Relaxed structures: P4/nmm PbBrF(001) on Fm-3m CsF(100)

1 cell of PbBrF(001) on 1 of CsF(100), with [010] along [011]; the film is strained by +0.8% and +0.8% in the plane and −1.0% along its normal. The learned potential PET-MAD placed the film on the substrate, for up to three pairs of terminations. DFT then relaxed up to 6 Å on each side of the interface, with the rest of the substrate held and the rest of the film rigid, and the same atoms of each slab alone.

The interface (6 Br, 7 Cs, 13 F and 6 Pb atoms), relaxed in r2SCAN+rVV10:
32
Lattice="4.2077 0 0 0 4.2077 0 0 0 56" pbc="T T F"
Cs 4.205 0.002 7.088
F 2.099 2.104 7.199
F 4.207 0.008 10.032
Cs 2.111 2.112 10.102
Cs 0 0 13.091
F 2.104 2.104 13.091
F 0 0 16.066
Cs 2.104 2.104 16.066
Cs 0 0 19.041
F 2.104 2.104 19.041
Cs 2.064 2.112 22.038
F 4.167 0.01 22.088
Cs 4.151 0.015 25.03
F 2.043 2.125 24.995
Br 4.105 2.006 28.49
Pb 1.997 4.068 29.727
F 2 1.994 31.162
F 4.104 4.089 31.161
Pb 4.103 1.984 32.588
Br 1.998 4.093 33.774
Br 4.102 1.989 36.011
Pb 1.998 4.093 37.191
F 1.998 1.989 38.628
F 4.102 4.093 38.628
Pb 4.102 1.989 40.065
Br 1.998 4.093 41.245
Br 4.102 1.989 43.482
Pb 1.998 4.094 44.665
F 2.003 1.992 46.104
F 4.105 4.097 46.108
Pb 4.093 1.982 47.552
Br 2.003 4.1 48.806

The strained slab of P4/nmm PbBrF(001) alone (6 Br, 6 F and 6 Pb atoms), relaxed in r2SCAN+rVV10:
18
Lattice="4.2077 0 0 0 4.2077 0 0 0 33.6" pbc="T T F"
Br 4.094 2.001 6.661
Pb 1.983 4.087 7.905
F 1.987 2 9.335
F 4.096 4.098 9.332
Pb 4.09 1.992 10.765
Br 1.987 4.097 11.948
Br 4.091 1.994 14.184
Pb 1.987 4.097 15.364
F 1.987 1.994 16.802
F 4.091 4.097 16.802
Pb 4.091 1.994 18.239
Br 1.987 4.097 19.419
Br 4.091 1.994 21.656
Pb 1.986 4.099 22.839
F 1.992 1.996 24.278
F 4.093 4.101 24.281
Pb 4.082 1.987 25.726
Br 1.991 4.104 26.979
